Relaxed structures: P4mm BaTiO3(110) on P63mc InN(11-20)

3 cells of BaTiO3(110) on 2 of InN(11-20), with [1-10] along [0001]; the film is strained by +1.8% and +1.2% in the plane and +0.2% along its normal. The learned potential PET-MAD placed the film on the substrate, for up to three pairs of terminations. DFT then relaxed up to 6 Å on each side of the interface, with the rest of the substrate held and the rest of the film rigid, and the same atoms of each slab alone.

The interface (21 Ba, 52 In, 52 N, 63 O and 21 Ti atoms), relaxed in r2SCAN+rVV10:
209
Lattice="5.723 0 0 0 12.2644 0 0 0 56" pbc="T T F"
N 0.712 1.997 7.072
N 3.573 4.13 7.075
N 0.712 8.13 7.072
N 3.573 10.263 7.075
In 2.737 2.245 7.321
In 5.599 3.882 7.324
In 2.737 8.377 7.321
In 5.599 10.014 7.324
In 0.01 0.993 8.824
In 2.872 5.137 8.826
In 0.01 7.125 8.824
In 2.872 11.269 8.826
N 3.57 1.031 8.869
N 0.709 5.1 8.87
N 3.57 7.163 8.869
N 0.709 11.232 8.87
N 0.695 2.032 10.626
N 3.556 4.099 10.626
N 0.695 8.164 10.626
N 3.556 10.231 10.626
In 2.865 2.053 10.663
In 0.003 4.077 10.664
In 2.865 8.185 10.663
In 0.003 10.209 10.664
In 0.011 1.022 12.405
N 3.566 1.022 12.405
N 0.705 5.11 12.405
In 2.872 5.11 12.405
In 0.011 7.154 12.405
N 3.566 7.154 12.405
N 0.705 11.242 12.405
In 2.872 11.242 12.405
N 0.705 2.044 14.175
In 2.872 2.044 14.175
In 0.011 4.088 14.175
N 3.566 4.088 14.175
N 0.705 8.176 14.175
In 2.872 8.176 14.175
In 0.011 10.22 14.175
N 3.566 10.22 14.175
In 0.011 1.022 15.945
N 3.566 1.022 15.945
N 0.705 5.11 15.945
In 2.872 5.11 15.945
In 0.011 7.154 15.945
N 3.566 7.154 15.945
N 0.705 11.242 15.945
In 2.872 11.242 15.945
N 0.705 2.044 17.716
In 2.872 2.044 17.716
In 0.011 4.088 17.716
N 3.566 4.088 17.716
N 0.705 8.176 17.716
In 2.872 8.176 17.716
In 0.011 10.22 17.716
N 3.566 10.22 17.716
In 0.011 1.022 19.486
N 3.566 1.022 19.486
N 0.705 5.11 19.486
In 2.872 5.11 19.486
In 0.011 7.154 19.486
N 3.566 7.154 19.486
N 0.705 11.242 19.486
In 2.872 11.242 19.486
N 0.705 2.044 21.256
In 2.872 2.044 21.256
In 0.011 4.088 21.256
N 3.566 4.088 21.256
N 0.705 8.176 21.256
In 2.872 8.176 21.256
In 0.011 10.22 21.256
N 3.566 10.22 21.256
In 0.011 1.022 23.026
N 3.566 1.022 23.026
N 0.705 5.11 23.026
In 2.872 5.11 23.026
In 0.011 7.154 23.026
N 3.566 7.154 23.026
N 0.705 11.242 23.026
In 2.872 11.242 23.026
In 0.01 3.983 24.692
N 0.693 8.264 24.711
N 0.704 1.954 24.844
In 2.874 1.983 24.82
N 3.573 4.041 24.784
In 2.851 8.254 24.762
In 5.715 10.297 24.809
N 3.536 10.311 24.927
N 0.785 5.122 26.307
In 5.7 7.093 26.372
In 2.918 5.165 26.535
N 3.548 7.208 26.5
N 3.574 1.02 26.639
In 0.029 1.063 26.741
N 0.687 11.258 26.658
In 2.857 11.242 26.842
In 0.019 4.169 27.993
N 0.603 7.949 28.142
In 5.585 9.886 28.059
In 2.86 2.399 28.158
In 2.691 8.069 28.271
N 0.759 2.192 28.439
N 3.661 4.388 28.42
N 3.542 10.062 28.759
O 0.949 5.298 29.621
O 3.791 1.478 29.794
O 0.976 10.058 29.865
O 2.913 7.211 30.285
Ti 2.369 5.434 30.669
Ba 5.555 7.644 30.724
Ti 2.512 10.126 30.758
Ba 5.427 12.008 30.806
Ba 5.407 3.485 31.01
O 2.583 3.511 31.086
O 2.552 11.871 31.086
Ti 2.718 1.642 31.232
O 4.266 9.754 32.101
O 1.38 5.686 32.247
O 1.059 1.524 32.256
O 4.305 5.574 32.278
O 1.437 9.624 32.34
O 4.008 1.552 32.502
Ti 5.502 9.824 33.547
Ti 5.498 5.796 33.649
Ba 2.724 7.724 33.617
O 5.608 11.684 33.65
O 5.604 7.633 33.653
Ti 5.569 1.649 33.82
O 5.615 3.482 33.751
Ba 2.717 3.75 33.767
Ba 2.692 11.713 33.781
O 4.237 9.694 34.987
O 1.342 1.52 35.107
O 1.381 5.631 35.127
O 4.24 5.62 35.072
O 4.222 1.504 35.16
O 1.39 9.706 35.154
Ti 2.643 1.663 36.509
O 2.807 3.51 36.511
Ba 5.586 3.641 36.508
Ti 2.643 5.751 36.509
O 2.807 7.598 36.511
Ba 5.586 7.729 36.508
Ti 2.643 9.839 36.509
O 2.807 11.686 36.511
Ba 5.586 11.817 36.508
O 1.396 1.524 37.898
O 4.257 1.524 37.944
O 1.396 5.612 37.898
O 4.257 5.612 37.944
O 1.396 9.7 37.898
O 4.257 9.701 37.944
Ti 5.505 1.663 39.326
O 5.668 3.51 39.328
Ba 2.725 3.641 39.325
Ti 5.505 5.751 39.326
O 5.668 7.598 39.328
Ba 2.725 7.729 39.325
Ti 5.505 9.839 39.326
O 5.668 11.686 39.328
Ba 2.725 11.817 39.325
O 4.257 1.524 40.715
O 4.257 5.612 40.715
O 4.257 9.7 40.715
O 1.396 1.524 40.761
O 1.396 5.612 40.761
O 1.396 9.701 40.761
Ti 2.643 1.663 42.143
O 2.807 3.51 42.146
Ba 5.586 3.641 42.143
Ti 2.643 5.751 42.143
O 2.807 7.598 42.146
Ba 5.586 7.729 42.143
Ti 2.643 9.839 42.143
O 2.807 11.686 42.146
Ba 5.586 11.817 42.143
O 1.396 1.524 43.532
O 1.396 5.612 43.532
O 1.396 9.7 43.532
O 4.257 1.524 43.578
O 4.257 5.612 43.578
O 4.257 9.701 43.578
Ba 2.752 3.639 44.92
Ba 2.752 7.727 44.92
Ba 2.752 11.815 44.92
Ti 5.514 1.668 44.987
O 5.643 3.51 44.983
Ti 5.514 5.756 44.987
O 5.643 7.599 44.983
Ti 5.514 9.844 44.987
O 5.643 11.687 44.983
O 1.414 1.532 46.249
O 1.414 5.621 46.249
O 1.414 9.709 46.249
O 4.366 1.51 46.457
O 4.366 5.598 46.457
O 4.366 9.686 46.457
Ti 2.539 1.635 47.661
O 2.89 3.526 47.73
Ti 2.539 5.723 47.661
O 2.89 7.614 47.73
Ti 2.539 9.811 47.661
O 2.89 11.702 47.73
Ba 5.638 3.627 47.898
Ba 5.638 7.715 47.898
Ba 5.638 11.803 47.898
O 1.342 1.527 48.915
O 1.342 5.615 48.915
O 1.342 9.703 48.915

The strained slab of P4mm BaTiO3(110) alone (21 Ba, 63 O and 21 Ti atoms), relaxed in r2SCAN+rVV10:
105
Lattice="5.723 0 0 0 12.2644 0 0 0 33.6" pbc="T T F"
O 4.16 1.53 7.223
O 1.266 5.623 7.246
O 1.255 9.706 7.235
Ba 5.595 7.706 8.24
Ba 5.637 3.596 8.26
Ba 5.581 11.815 8.253
O 2.756 3.567 8.436
O 2.864 7.611 8.406
O 2.742 11.695 8.437
Ti 2.974 1.647 8.49
Ti 2.498 5.708 8.468
Ti 2.477 9.802 8.466
O 1.162 1.515 9.611
O 4.362 5.565 9.661
O 4.335 9.728 9.656
O 4.118 1.548 9.905
O 1.408 5.66 9.915
O 1.381 9.668 9.906
Ti 5.504 5.768 11.139
O 5.597 7.606 11.143
Ti 5.488 9.853 11.132
O 5.627 11.695 11.143
Ti 5.62 1.674 11.179
O 5.662 3.504 11.152
Ba 2.761 3.647 11.202
Ba 2.733 7.728 11.203
Ba 2.721 11.809 11.191
O 4.22 5.601 12.518
O 4.215 9.707 12.517
O 1.384 1.534 12.55
O 4.265 1.531 12.582
O 1.365 5.623 12.629
O 1.365 9.709 12.63
Ti 2.645 1.666 13.98
O 2.809 3.514 13.982
Ba 5.588 3.644 13.979
Ti 2.645 5.754 13.98
O 2.809 7.602 13.982
Ba 5.588 7.732 13.979
Ti 2.645 9.843 13.98
O 2.809 11.69 13.982
Ba 5.588 11.82 13.979
O 1.398 1.528 15.369
O 4.259 1.528 15.415
O 1.398 5.616 15.369
O 4.259 5.616 15.415
O 1.398 9.704 15.369
O 4.259 9.704 15.415
Ti 5.506 1.666 16.797
O 5.67 3.514 16.8
Ba 2.727 3.644 16.797
Ti 5.506 5.754 16.797
O 5.67 7.602 16.8
Ba 2.727 7.732 16.797
Ti 5.506 9.843 16.797
O 5.67 11.69 16.8
Ba 2.727 11.82 16.797
O 1.398 1.528 18.232
O 4.259 1.528 18.186
O 1.398 5.616 18.232
O 4.259 5.616 18.186
O 1.398 9.704 18.232
O 4.259 9.704 18.186
Ti 2.645 1.666 19.614
O 2.809 3.514 19.617
Ba 5.588 3.644 19.614
Ti 2.645 5.754 19.614
O 2.809 7.602 19.617
Ba 5.588 7.732 19.614
Ti 2.645 9.843 19.614
O 2.809 11.69 19.617
Ba 5.588 11.82 19.614
O 1.398 1.528 21.003
O 4.259 1.528 21.049
O 1.398 5.616 21.003
O 4.259 5.616 21.049
O 1.398 9.704 21.003
O 4.259 9.704 21.049
Ba 2.754 3.643 22.391
Ba 2.754 7.731 22.391
Ba 2.754 11.819 22.391
Ti 5.516 1.672 22.459
O 5.644 3.514 22.454
Ti 5.516 5.76 22.459
O 5.644 7.602 22.454
Ti 5.516 9.848 22.459
O 5.644 11.691 22.454
O 1.415 1.536 23.72
O 1.415 5.624 23.72
O 1.415 9.713 23.72
O 4.368 1.514 23.928
O 4.368 5.602 23.928
O 4.368 9.69 23.928
Ti 2.541 1.639 25.132
Ti 2.541 5.727 25.132
Ti 2.541 9.815 25.132
O 2.892 3.53 25.201
O 2.892 7.618 25.201
O 2.892 11.706 25.201
Ba 5.64 3.631 25.37
Ba 5.64 7.719 25.37
Ba 5.64 11.807 25.37
O 1.344 1.53 26.387
O 1.344 5.619 26.387
O 1.344 9.707 26.387
